Relaxed point defects in NdPdSn (Pnma)

Each is one defect in a periodic cell, named by the atoms that it adds and removes. Nearby atoms may have rearranged, and its site needn't be the most stable one. Unless it was free, the lattice is the bulk crystal's, which may come from another functional.

One interstitial H atom (HNd8Pd8Sn8), relaxed in r2SCAN with the lattice free:
25
Lattice="7.4833 4.6819 -0.0042 -14.9666 0 0.0085 -7.488 -9.3639 8.0679" pbc="T T T"
Sn -5.218 3.459 0.652
Pd -2.241 3.459 0.685
Pd 5.258 3.459 0.74
Sn 2.334 3.459 0.753
Nd 0.059 1.136 1.65
Nd -7.424 1.101 1.654
Nd 3.805 1.055 2.422
Nd -3.679 1.182 2.427
Pd -13.427 -1.223 3.364
H -11.697 -1.223 3.431
Sn -8.931 -1.223 3.368
Pd -5.978 -1.223 3.365
Sn -1.339 -1.223 3.358
Pd -9.015 -3.564 4.749
Pd -1.532 -3.563 4.745
Sn -13.589 -3.586 4.774
Sn -6.105 -3.541 4.769
Nd -11.291 -5.905 5.679
Nd -18.807 -5.905 5.756
Nd -15.094 -5.905 6.44
Nd -7.564 -5.905 6.458
Pd -12.73 -8.268 7.398
Pd -20.214 -8.223 7.402
Sn -17.302 -8.244 7.4
Sn -9.819 -8.247 7.396
